Relaxed surfaces of N4Ti3 (I-43d)

Miller indices refer to the conventional cell with roughly a = 6.3 Å. A slab's termination, or an adsorbate's site, needn't be the most stable one. Unless it was free, the lattice is the bulk crystal's, which may come from another functional.

A (100) slab (32 N and 24 Ti atoms), relaxed in r2SCAN with the first 19 atoms held:
56
Lattice="6.3469 0 0 0 6.3469 0 0 0 27.3937" pbc="T T F"
Ti 3.173 1.587 11.668
N 5.111 1.236 12.11
N 1.236 1.938 12.11
Ti 0.793 0 12.461
Ti 5.554 3.173 12.461
N 1.236 4.409 12.812
N 5.111 5.111 12.812
Ti 3.173 4.76 13.254
N 2.822 0.351 13.697
N 3.524 2.822 13.697
Ti 4.76 0.793 14.048
Ti 1.587 2.38 14.048
N 0.351 0.351 14.399
N 5.996 2.822 14.399
Ti 0 4.76 14.841
N 1.938 4.409 15.284
N 4.409 5.111 15.284
Ti 2.38 0 15.635
Ti 3.967 3.173 15.635
N 3.137 1.404 7.379
Ti 5.053 1.273 7.76
N 5.886 2.986 7.796
Ti 1.474 2.151 7.862
N 0.48 0.375 7.958
Ti 0.029 4.834 8.644
N 1.981 4.347 8.78
N 4.407 5.176 8.868
Ti 2.705 6.285 9.038
Ti 3.783 3.306 9.236
N 4.525 1.365 9.584
N 1.947 1.916 9.663
Ti 0.044 1.576 10.28
N 6.038 3.574 10.493
N 0.32 5.939 10.518
Ti 1.565 4.092 10.906
Ti 4.767 5.483 10.928
N 3.541 3.565 11.138
N 2.821 6.037 11.071
N 4.468 1.275 15.893
N 1.928 1.92 15.854
Ti 0.029 1.657 16.358
N 5.871 3.602 16.792
N 0.295 6.158 17.009
Ti 4.813 5.452 17.232
Ti 1.616 3.856 17.331
N 3.452 3.427 17.649
N 2.997 6.138 17.561
N 1.001 2.094 18.233
Ti 3.071 1.533 18.456
Ti 5.701 3.228 18.745
Ti 0.364 0.295 18.969
N 4.983 1.494 19.088
N 1.187 4.562 19.086
N 4.985 5.059 19.131
Ti 2.918 5.274 19.369
N 2.256 0.56 19.904

A (110) slab (48 N and 36 Ti atoms), relaxed in r2SCAN with the first 30 atoms held:
84
Lattice="6.3469 0 0 0 8.9758 0 0 0 28.1637" pbc="T T F"
Ti 2.38 3.366 11.838
Ti 5.554 7.854 11.838
Ti 0 1.683 12.399
Ti 3.173 6.171 12.399
N 4.409 2.244 12.463
N 1.236 6.732 12.463
N 1.938 1.748 12.96
N 0.351 3.992 12.96
N 5.111 6.235 12.96
N 3.524 8.479 12.96
N 5.996 0 13.456
Ti 4.76 3.927 13.521
N 2.822 4.488 13.456
Ti 1.587 8.415 13.521
Ti 3.967 1.122 14.082
Ti 0.793 5.61 14.082
Ti 1.587 2.805 14.643
Ti 4.76 7.293 14.643
N 5.996 2.244 14.707
N 2.822 6.732 14.707
N 1.938 0.496 15.204
N 3.524 2.74 15.204
N 5.111 4.984 15.204
N 0.351 7.228 15.204
N 4.409 0 15.7
N 1.236 4.488 15.7
Ti 0 0.561 15.765
Ti 3.173 5.049 15.765
Ti 5.554 3.366 16.326
Ti 2.38 7.854 16.326
Ti 5.82 2.865 7.423
N 1.147 2.241 7.841
N 4.416 6.716 8.012
Ti 6.3 6.374 8.317
N 4.967 1.535 8.364
Ti 2.999 1.808 8.39
N 3.364 3.755 8.425
N 5.905 4.308 8.55
N 1.806 5.919 8.55
N 0.18 8.283 8.504
N 2.61 0.041 9.074
Ti 1.458 3.955 9.128
Ti 4.448 8.283 9.115
Ti 3.671 5.492 9.236
Ti 0.491 0.862 9.389
Ti 1.648 7.367 10.147
Ti 4.799 2.933 10.158
N 2.855 2.278 10.27
N 6.088 6.675 10.272
N 5.08 0.471 10.706
N 0.329 2.845 10.672
N 3.542 7.216 10.664
N 1.901 4.956 10.788
N 4.392 4.54 11.082
N 1.138 0.025 11.207
Ti 3.105 0.588 11.284
Ti 6.321 5.068 11.375
Ti 6.321 6.151 16.788
Ti 3.105 1.656 16.88
N 1.138 2.219 16.957
N 4.392 6.68 17.082
N 1.901 6.264 17.375
N 5.08 1.773 17.458
N 3.542 4.004 17.499
N 0.329 8.375 17.491
N 6.088 4.544 17.891
N 2.855 8.942 17.894
Ti 1.648 3.853 18.017
Ti 4.799 8.287 18.006
Ti 0.491 1.382 18.775
Ti 3.671 5.728 18.928
Ti 4.448 2.937 19.049
Ti 1.458 7.265 19.036
N 2.61 2.203 19.09
N 1.806 5.301 19.614
N 5.905 6.912 19.614
N 0.18 2.937 19.66
N 3.364 7.465 19.739
Ti 2.999 0.436 19.774
N 4.967 0.709 19.8
Ti 6.3 4.845 19.847
N 4.416 4.504 20.151
N 1.147 0.003 20.323
Ti 5.82 8.355 20.741

A (100) slab (32 N and 24 Ti atoms), relaxed in r2SCAN with the first 21 atoms held:
56
Lattice="6.3469 0 0 0 6.3469 0 0 0 26.9514" pbc="T T F"
N 3.524 3.524 11.225
N 2.822 5.996 11.225
Ti 3.173 1.587 11.668
N 5.111 1.236 12.11
N 1.236 1.938 12.11
Ti 0.793 0 12.461
Ti 5.554 3.173 12.461
N 1.236 4.409 12.812
N 5.111 5.111 12.812
Ti 3.173 4.76 13.254
N 2.822 0.351 13.697
N 3.524 2.822 13.697
Ti 4.76 0.793 14.048
Ti 1.587 2.38 14.048
N 0.351 0.351 14.399
N 5.996 2.822 14.399
Ti 0 4.76 14.841
N 1.938 4.409 15.284
N 4.409 5.111 15.284
Ti 2.38 0 15.635
Ti 3.967 3.173 15.635
N 3.015 0.906 7.31
N 3.332 2.267 7.31
Ti 4.936 1.07 7.856
Ti 1.411 2.103 7.856
N 0.416 0.3 8.047
N 5.931 2.873 8.047
Ti 0 4.76 8.727
N 1.95 4.348 8.897
N 4.397 5.172 8.897
Ti 3.771 3.276 9.102
Ti 2.576 6.245 9.102
N 4.412 1.303 9.653
N 1.935 1.871 9.653
Ti 0 1.587 10.206
N 6.044 3.56 10.567
N 0.303 5.961 10.567
Ti 1.624 4.025 10.921
Ti 4.723 5.495 10.921
N 4.429 1.272 16.025
N 1.918 1.902 16.025
Ti 0 1.587 16.352
N 5.997 3.471 17.038
N 0.35 6.05 17.038
Ti 1.528 4.214 17.199
Ti 4.819 5.306 17.199
N 3.371 3.55 17.621
N 2.976 5.97 17.621
Ti 3.173 1.587 18.054
N 4.972 1.449 18.916
N 1.375 1.724 18.916
Ti 0.313 0.05 18.964
Ti 6.034 3.124 18.964
Ti 3.173 4.76 19.151
N 1.264 4.622 19.263
N 5.083 4.898 19.263

A (211) slab (32 N and 24 Ti atoms), relaxed in r2SCAN with the first 22 atoms held:
56
Lattice="5.4965 0 0 0 8.9758 0 0 0 25.0644" pbc="T T F"
Ti 0.458 0.561 10.552
Ti 3.206 3.927 10.552
N 1.63 4.984 11.237
Ti 5.038 6.171 11.199
Ti 2.29 7.293 11.199
N 4.378 8.479 11.237
Ti 3.206 1.122 11.523
Ti 0.458 3.366 11.523
N 1.63 0 12.096
N 4.378 4.488 12.096
N 5.294 1.748 12.532
N 2.546 2.74 12.532
N 0.608 6.732 12.819
N 3.356 6.732 12.819
Ti 2.29 5.049 13.143
Ti 5.038 8.415 13.143
N 3.462 0.496 13.828
Ti 1.374 1.683 13.79
Ti 4.122 2.805 13.79
N 0.713 3.992 13.828
Ti 5.038 5.61 14.114
Ti 2.29 7.854 14.114
N 2.202 1.322 7.325
N 5.299 6.78 7.601
N 2.555 6.897 7.584
Ti 3.99 5.345 7.892
Ti 1.549 8.604 7.898
N 5.438 4.159 8.078
Ti 1.204 2.778 8.322
N 5.3 0.53 8.533
N 2.605 4.042 8.464
Ti 1.256 5.811 8.485
Ti 3.634 1.51 8.643
Ti 4.36 7.748 8.973
N 2.685 8.944 9.462
N 3.664 6.032 9.85
N 0.729 7.185 9.901
N 1.519 2.298 10.175
N 4.309 2.325 10.27
N 3.523 4.45 14.623
N 0.782 8.961 14.577
N 4.339 7.445 14.975
N 1.834 6.211 15.081
N 4.918 2.172 15.45
N 2.258 2.215 15.586
Ti 3.749 0.518 15.827
Ti 1.63 4.261 16.024
Ti 0.486 7.609 16.215
N 5.309 5.546 16.286
Ti 3.271 6.547 16.362
Ti 4.447 3.897 16.597
N 2.331 8.3 16.554
Ti 0.778 1.577 16.684
N 5.089 8.968 17.128
N 2.873 4.852 17.251
N 0.498 3.204 17.478

A (321) slab (56 N and 42 Ti atoms), relaxed in r2SCAN with the first 41 atoms held:
98
Lattice="5.4965 0 0 -1.8322 13.7108 0 0 0 27.3243" pbc="T T F"
N -0.203 11.644 11.493
Ti 0.458 1.347 11.566
N 1.63 2.99 11.591
Ti -0.458 4.162 11.778
Ti 0.458 7.59 11.778
N -1.224 9.304 11.778
N 1.524 9.304 11.778
Ti 2.29 5.264 11.99
N 4.378 2.34 12.341
N 4.378 6.422 12.251
N 3.462 13.277 12.251
N 2.546 0.542 12.439
Ti 3.206 10.895 12.414
Ti 3.206 7.957 12.838
N 1.63 6.747 13.189
Ti 0.458 10.161 13.263
N 1.63 11.804 13.287
Ti 2.29 2.693 13.475
N 0.608 4.407 13.475
N 3.356 4.407 13.475
Ti -0.458 12.976 13.475
Ti 4.122 0.367 13.687
N 0.713 1.525 13.947
N -0.203 8.381 13.947
N -1.119 11.154 14.037
Ti -0.458 5.998 14.111
N 2.546 9.356 14.135
Ti 5.038 3.06 14.535
N 3.462 1.85 14.886
Ti 2.29 5.264 14.959
N 3.462 6.907 14.983
Ti 1.374 8.08 15.171
Ti 2.29 11.507 15.171
N 0.608 13.221 15.171
N 3.356 13.221 15.171
Ti 4.122 9.181 15.383
N 1.63 3.484 15.644
N 0.713 10.339 15.644
N 0.713 6.257 15.734
Ti 1.374 1.102 15.807
N 4.378 4.459 15.831
N 4.665 1.853 7.526
N 3.367 12.767 8.099
Ti 4.074 3.475 8.287
N -0.329 5.144 8.295
Ti 3.766 0.181 8.374
N 2.443 5.847 8.416
Ti 2.436 11.115 8.585
Ti 0.678 1.681 8.716
N 2.278 2.777 8.674
N 1.726 9.244 8.797
Ti 1.315 7.34 9.031
N 0.825 12.133 9.037
N -1.229 10.351 9.069
Ti 1.252 4.509 9.177
Ti 4.001 6.095 9.59
N -0.265 2.91 9.828
N -0.369 7.853 9.845
Ti -1.104 12.504 9.851
N 1.567 0.587 10.062
N 4.282 0.558 10.099
Ti 0.271 10.046 10.079
Ti 3.177 9.08 10.22
N 3.451 4.495 10.577
N 2.453 7.284 10.612
N 2.688 11.332 10.551
Ti 3.147 2.19 10.682
N 0.714 5.439 10.803
Ti 1.414 12.809 11.128
Ti -0.457 11.907 16.084
N 3.539 10.68 16.511
Ti 4.067 0.279 16.64
Ti 4.418 6.412 16.674
N -0.187 1.888 16.83
Ti 3.185 3.243 16.79
N 2.232 8.322 17.016
N -0.451 8.285 17.197
N 1.543 12.101 17.222
N 2.623 1.384 17.321
N 2.671 5.244 17.433
N -1.014 13.187 17.532
Ti 0.395 3.737 17.601
Ti 0.916 9.932 17.635
Ti 1.52 6.712 17.915
Ti 3.237 11.652 18.302
N -0.15 5.655 18.369
Ti 3.442 8.733 18.428
Ti 0.341 1.036 18.689
N -0.444 10.867 18.716
N 4.106 3.294 18.788
Ti 0.448 12.648 18.786
N 1.389 2.941 18.861
N 4.195 0.083 19.004
N 2.305 10.165 19.01
Ti 3.705 5.181 19.051
Ti 2.941 1.708 19.19
N 2.837 7.074 19.253
N 1.662 0.389 19.886

A (310) slab (48 N and 36 Ti atoms), relaxed in r2SCAN with the first 37 atoms held:
84
Lattice="6.3469 0 0 -3.1734 10.0353 0 0 0 27.4083" pbc="T T F"
N 2.822 0.222 11.249
N 4.409 5.24 11.249
Ti 0.793 1.505 11.306
N 2.822 2.789 11.364
N 1.236 7.806 11.364
N 0.351 3.455 11.586
Ti 3.173 7.276 11.557
Ti 1.587 9.784 11.557
N -1.236 7.584 12.03
Ti 2.38 4.516 12.31
N 5.111 1.448 12.59
N 0.351 5.577 13.034
Ti 3.173 1.756 13.062
Ti -1.587 9.283 13.062
N 1.236 1.226 13.256
N 2.822 6.243 13.256
Ti 0.793 7.526 13.313
N 4.409 3.792 13.371
N 2.822 8.81 13.371
Ti 0 3.261 13.564
Ti -1.587 5.77 13.564
N 0.351 9.476 13.593
N 1.938 3.57 14.037
Ti 5.554 0.502 14.317
N -1.236 7.469 14.597
N 3.524 1.563 15.041
Ti 1.587 5.269 15.07
Ti 3.173 7.777 15.07
N -0.351 2.229 15.263
Ti 3.967 3.512 15.32
N 1.236 7.247 15.263
N -0.351 4.796 15.378
N -1.938 9.813 15.378
Ti 1.587 1.756 15.571
N 3.524 5.462 15.6
Ti 0 9.283 15.571
N 1.938 9.591 16.044
N 5.738 1.674 7.297
Ti 5.013 3.074 8.243
N -1.411 9.768 8.536
N 3.297 4.051 8.577
Ti -0.118 0.612 8.654
N -0.326 4.4 9.167
N 1.325 9.477 9.197
Ti 4.219 5.609 9.346
N -0.38 6.936 9.382
Ti 1.412 7.696 9.384
Ti 3.047 0.985 9.527
N 1.305 1.918 9.482
N 3.369 7.356 9.525
Ti 1.566 3.812 9.556
N 4.938 1.866 9.793
Ti -1.418 8.583 9.871
N 1.895 5.449 10.638
Ti 0.026 5.877 11.04
N -2.89 9.627 11.029
Ti 4.77 3.263 11.133
Ti -0.552 6.521 16.258
N 1.918 3.435 16.539
Ti 0.069 3.623 16.906
Ti 4.687 1.237 17.06
N 4.43 3.265 17.278
N 1.232 5.839 17.264
N 3.363 7.646 17.326
N -0.39 8.296 17.265
Ti -2.311 9.598 17.396
Ti 3.265 5.662 17.471
N 2.758 0.933 17.577
N 0.295 1.506 17.617
Ti 1.518 8.164 17.879
N -1.224 5.762 18.234
Ti 2.117 2.796 18.62
N 1.862 9.832 18.697
Ti -1.109 7.601 18.91
N 0.261 3.629 19.001
Ti 0.921 5.489 19.039
Ti 4.662 3.788 19.113
N 2.762 4.645 19.177
N -1.818 9.347 19.316
Ti 3.063 0.37 19.35
Ti -0.095 1.252 19.48
N 0.65 7.388 19.532
N 4.373 2.058 19.734
N 1.739 1.673 20.053

A (332) slab (64 N and 48 Ti atoms), relaxed in r2SCAN with the first 44 atoms held:
112
Lattice="8.9758 0 0 0 10.5251 0 0 0 26.2736" pbc="T T F"
Ti 1.683 2.153 11.052
Ti 7.293 7.415 11.052
Ti 8.415 0.239 11.39
N 3.992 1.596 11.409
Ti 0.561 5.502 11.39
N 4.984 6.859 11.409
N 2.244 3.878 11.936
N 6.732 9.141 11.936
N 6.235 3.031 12.086
N 2.74 8.294 12.086
Ti 5.61 0.718 12.236
N 0 2.019 12.158
Ti 3.366 5.98 12.236
N 0 7.282 12.158
Ti 6.171 5.023 12.405
Ti 2.805 10.286 12.405
Ti 3.927 3.11 12.743
Ti 5.049 8.372 12.743
N 8.479 4.467 12.763
N 0.496 9.729 12.763
N 2.244 1.486 13.29
N 6.732 6.749 13.29
N 7.228 0.639 13.439
N 1.748 5.902 13.439
N 4.488 4.89 13.511
N 4.488 10.152 13.511
Ti 1.122 3.588 13.589
Ti 7.854 8.851 13.589
Ti 7.293 2.631 13.758
Ti 1.683 7.894 13.758
Ti 0.561 0.718 14.096
N 4.984 2.075 14.116
Ti 8.415 5.98 14.096
N 3.992 7.337 14.116
N 6.732 4.356 14.643
N 2.244 9.619 14.643
N 2.74 3.51 14.792
N 6.235 8.772 14.792
Ti 3.366 1.196 14.942
N 0 2.498 14.864
Ti 5.61 6.459 14.942
N 0 7.76 14.864
Ti 6.171 0.239 15.111
Ti 2.805 5.502 15.111
N 8.767 2.948 7.348
N 0.209 8.211 7.348
N 7.33 0.005 7.906
N 1.757 0.397 7.857
N 1.645 5.267 7.906
N 7.219 5.66 7.857
Ti 7.511 1.887 8.247
Ti 1.342 2.157 8.173
Ti 1.465 7.15 8.247
Ti 7.634 7.42 8.173
Ti 8.892 4.69 8.278
Ti 0.084 9.953 8.278
N 4.723 0.659 8.796
N 4.253 5.922 8.796
N 6.407 3.222 9.177
Ti 5.971 5.115 9.248
N 2.569 8.485 9.177
Ti 3.005 10.377 9.248
N 2.809 2.743 9.306
N 6.166 8.005 9.306
Ti 2.88 4.785 9.527
Ti 6.096 10.048 9.527
N 8.973 1.588 9.561
N 0.002 6.85 9.561
Ti 4.695 2.301 9.791
Ti 4.281 7.563 9.791
N 0.375 4.035 10.075
N 8.601 9.298 10.075
N 6.736 0.981 10.646
N 2.24 6.243 10.646
N 1.824 0.159 10.781
Ti 7.785 3.073 10.809
N 7.152 5.421 10.781
Ti 1.191 8.336 10.809
N 4.437 4.389 10.981
N 4.539 9.652 10.981
Ti 4.969 3.606 15.293
Ti 4.007 8.868 15.293
N 0.359 4.932 15.529
N 8.616 10.194 15.529
N 6.59 2.263 16.166
N 2.386 7.525 16.166
N 4.461 0.166 16.287
N 4.515 5.429 16.287
N 1.761 1.136 16.425
Ti 1.396 3.298 16.426
Ti 7.637 4.197 16.405
N 7.215 6.399 16.425
Ti 7.579 8.561 16.426
Ti 1.339 9.46 16.405
Ti 8.288 1.4 16.607
Ti 0.688 6.663 16.607
N 3.907 2.833 17.15
N 5.068 8.096 17.15
N 1.978 5.123 17.288
N 6.997 10.386 17.288
N 8.859 2.963 17.505
N 0.116 8.226 17.505
Ti 3.131 0.82 17.781
Ti 5.844 6.083 17.781
Ti 5.598 2.392 17.858
Ti 3.628 4.688 17.891
Ti 3.378 7.655 17.858
Ti 5.348 9.95 17.891
N 6.207 4.259 18.049
N 2.768 9.522 18.049
N 4.792 0.955 18.883
N 4.184 6.218 18.883

A (411) slab (56 N and 42 Ti atoms), relaxed in r2SCAN with the first 42 atoms held:
98
Lattice="8.9758 0 0 -4.4879 9.5203 0 0 0 25.9991" pbc="T T F"
N 2.244 1.002 10.838
Ti 0.561 2.116 10.86
Ti 1.122 5.025 11.047
N -0.496 3.819 11.09
N 1.748 8.579 11.09
Ti 6.171 3.173 11.234
N 0 6.698 11.169
N -2.244 7.877 11.586
Ti -0.561 8.991 11.608
N 4.984 1.175 11.838
Ti 3.366 2.38 11.795
N 2.74 5.935 11.838
N 4.488 4.053 11.917
Ti 7.293 0.529 11.982
N -2.244 5.233 12.334
Ti 5.049 6.347 12.356
Ti -3.366 9.256 12.543
N 1.748 3.29 12.586
N 3.992 8.051 12.586
N 0 1.409 12.665
Ti 1.683 7.405 12.73
N 6.732 2.588 13.082
Ti -0.561 3.702 13.104
N 2.74 0.646 13.334
N 0.496 5.406 13.334
Ti -1.122 6.611 13.291
N 0 8.285 13.413
Ti 2.805 4.76 13.478
N 2.244 9.464 13.83
Ti 5.049 1.058 13.852
Ti 5.61 3.967 14.039
N 3.992 2.762 14.082
N -2.74 7.522 14.082
Ti 1.683 2.116 14.226
N 4.488 5.64 14.161
N 2.244 6.82 14.578
Ti 3.927 7.934 14.6
N 0.496 0.117 14.83
Ti 7.854 1.322 14.787
N -1.748 4.877 14.83
N 0 2.996 14.909
Ti -1.683 8.991 14.974
N 3.102 3.194 7.539
N 6.784 2.125 7.908
N 3.614 4.409 7.889
N 1.498 0.177 8.125
Ti 5.179 3.095 8.177
Ti 1.67 4.359 8.452
Ti 8.642 0.59 8.576
N 2.558 8.85 8.621
N 0.559 2.381 8.827
Ti 2.542 1.718 8.877
N -0.131 5.093 8.912
N -1.691 7.069 8.901
Ti -1.116 3.341 9.014
Ti 0.322 7.129 9.321
N 2.157 6.118 9.389
Ti 5.792 0.54 9.506
N 6.081 4.279 9.532
N 4.478 2.194 9.59
Ti -2.549 8.604 9.631
N -0.395 9.031 9.599
N 2.249 3.583 10.135
Ti 3.954 4.899 10.06
Ti 3.205 7.74 10.08
Ti -1.907 5.884 10.25
N 4.892 6.535 10.322
N 7.25 1.734 10.413
N 4.521 9.395 10.356
Ti 0.604 5.305 15.262
N 2.235 4.161 15.388
Ti 1.149 8.287 15.411
Ti -2.941 6.262 15.588
N 4.451 0.335 15.689
N 6.235 2.303 15.686
N -0.413 7.053 15.68
Ti 4.082 2.687 16.128
Ti 3.33 5.588 16.124
N 2.195 1.712 16.27
N 2.801 9.145 16.318
N 4.929 4.429 16.352
N 4.508 7.221 16.501
Ti -1.873 4.08 16.599
Ti 0.776 2.949 16.711
Ti 0.331 0.11 16.883
N -0.054 4.638 17.104
Ti 6.407 1.203 17.196
N -2.349 8.743 17.201
N -0.648 1.817 17.347
N 1.925 6.198 17.274
Ti -0.22 6.585 17.488
Ti 3.85 0.203 17.562
N -2.165 5.895 17.557
Ti 2.668 7.875 17.829
N 4.705 1.83 17.886
N 0.725 8.479 17.971
Ti -3.308 7.394 18.077
N 4.213 8.443 18.741

A (100) slab (96 N and 72 Ti atoms), relaxed in r2SCAN with the first 57 atoms held:
168
Lattice="6.3469 0 0 0 19.0406 0 0 0 27.3937" pbc="T T F"
N 1.236 1.938 11.668
N 1.938 4.409 11.668
N 1.236 8.285 11.668
N 1.938 10.756 11.668
N 1.236 14.631 11.668
N 1.938 17.103 11.668
Ti 1.587 0 12.11
Ti 1.587 6.347 12.11
Ti 1.587 12.694 12.11
N 3.524 0.351 12.553
N 5.996 5.996 12.553
N 3.524 6.698 12.553
N 5.996 12.343 12.553
N 3.524 13.045 12.553
N 5.996 18.69 12.553
Ti 5.554 1.587 12.904
Ti 3.967 4.76 12.904
Ti 5.554 7.934 12.904
Ti 3.967 11.107 12.904
Ti 5.554 14.28 12.904
Ti 3.967 17.454 12.904
N 3.524 2.822 13.254
N 5.996 3.524 13.254
N 3.524 9.169 13.254
N 5.996 9.871 13.254
N 3.524 15.516 13.254
N 5.996 16.218 13.254
Ti 1.587 3.173 13.697
Ti 1.587 9.52 13.697
Ti 1.587 15.867 13.697
N 1.236 1.236 14.139
N 1.938 5.111 14.139
N 1.236 7.583 14.139
N 1.938 11.458 14.139
N 1.236 13.929 14.139
N 1.938 17.805 14.139
Ti 3.173 0.793 14.49
Ti 0 5.554 14.49
Ti 3.173 7.14 14.49
Ti 0 11.9 14.49
Ti 3.173 13.487 14.49
Ti 0 18.247 14.49
N 5.111 1.236 14.841
N 4.409 5.111 14.841
N 5.111 7.583 14.841
N 4.409 11.458 14.841
N 5.111 13.929 14.841
N 4.409 17.805 14.841
Ti 4.76 3.173 15.284
Ti 4.76 9.52 15.284
Ti 4.76 15.867 15.284
N 2.822 2.822 15.726
N 0.351 3.524 15.726
N 2.822 9.169 15.726
N 0.351 9.871 15.726
N 2.822 15.516 15.726
N 0.351 16.218 15.726
N 5.62 16.797 7.392
N 4.034 8.367 7.49
Ti 2.384 9.31 7.474
Ti 0.971 16.026 7.509
N 1.281 7.805 7.607
N 1.766 11.33 7.645
N 1.459 14.02 7.644
N 1.283 1.165 7.71
N 1.713 5.217 7.651
N 1.995 17.617 7.658
Ti 0.166 6.175 7.826
Ti 2.919 0.262 7.909
Ti 3.161 6.567 7.909
N 4.657 11.313 7.915
Ti 6.265 12.444 7.914
Ti 3.128 12.908 7.91
Ti 6.313 18.699 7.907
N 4.878 13.935 8.022
N 4.656 5.276 8.097
N 4.788 0.679 8.207
Ti 4.823 15.638 8.833
Ti 4.739 9.718 8.874
Ti 4.695 3.633 9.113
N 2.861 2.956 9.378
N 0.279 3.454 9.411
N 2.739 9.378 9.391
N 2.942 15.622 9.429
N 0.454 15.995 9.411
Ti 1.094 1.662 9.514
Ti 1.874 4.613 9.484
N 0.236 9.75 9.453
Ti 1.858 11.102 9.609
N 0.231 6.284 9.733
Ti 1.1 8.044 9.695
Ti 1.248 14.248 9.664
Ti 2.117 17.369 9.735
N 2.786 0.209 9.837
N 2.88 6.63 9.805
N 0.252 12.462 9.816
N 2.866 12.881 9.813
N 0.285 18.671 9.831
Ti 4.762 0.092 10.37
Ti 4.707 6.383 10.543
Ti 4.74 12.71 10.559
N 4.536 4.422 10.926
N 5.04 14.625 10.949
N 4.469 17.183 10.919
N 5.032 1.917 10.982
N 5.003 8.27 10.985
N 4.478 10.772 10.952
Ti 3.156 2.511 11.337
Ti 3.187 8.933 11.334
Ti 3.208 15.23 11.342
Ti 6.278 16.573 11.306
Ti 0.04 3.761 11.39
Ti 6.301 10.174 11.369
Ti 0.892 1.593 16.013
Ti 2.294 4.724 16.027
Ti 0.803 7.966 16.047
Ti 2.37 11.074 16.048
Ti 0.882 14.318 16.026
Ti 2.281 17.447 16.014
N 2.788 0.297 16.399
N 2.819 6.681 16.399
N 0.354 12.36 16.397
N 0.383 18.744 16.398
N 0.408 6.033 16.453
N 2.766 13.007 16.452
Ti 4.76 0.001 16.738
Ti 4.769 6.292 16.76
Ti 4.751 12.753 16.759
N 5.178 8.257 17.266
N 4.343 10.785 17.266
N 5.025 1.911 17.355
N 4.533 4.426 17.391
N 4.986 14.617 17.392
N 4.494 17.132 17.356
Ti 3.203 8.51 17.595
Ti 6.317 10.532 17.594
Ti 0.098 3.619 17.829
Ti 3.076 15.425 17.834
Ti 3.085 2.623 17.893
Ti 0.087 16.418 17.893
N 1.204 1.932 18.045
N 1.967 17.109 18.042
N 1.938 4.367 18.051
N 1.281 8.24 18.126
N 1.891 10.802 18.127
N 1.236 14.674 18.05
Ti 1.588 0.001 18.275
Ti 1.461 6.233 18.283
Ti 1.712 12.809 18.284
N 3.55 6.718 18.794
N 5.969 12.325 18.794
N 3.449 0.406 19.002
N 6.072 18.636 19.003
Ti 5.287 7.991 19.144
Ti 4.233 11.053 19.143
Ti 5.235 1.389 19.171
Ti 4.376 5.016 19.195
N 6.097 6.106 19.177
N 3.423 12.938 19.176
Ti 5.144 14.026 19.196
Ti 4.289 17.656 19.173
Ti 1.586 9.521 19.479
N 3.522 9.203 19.561
N 5.999 9.84 19.56
N 4.103 3.073 19.69
N 5.489 3.291 19.661
N 4.03 15.753 19.661
N 5.417 15.968 19.69
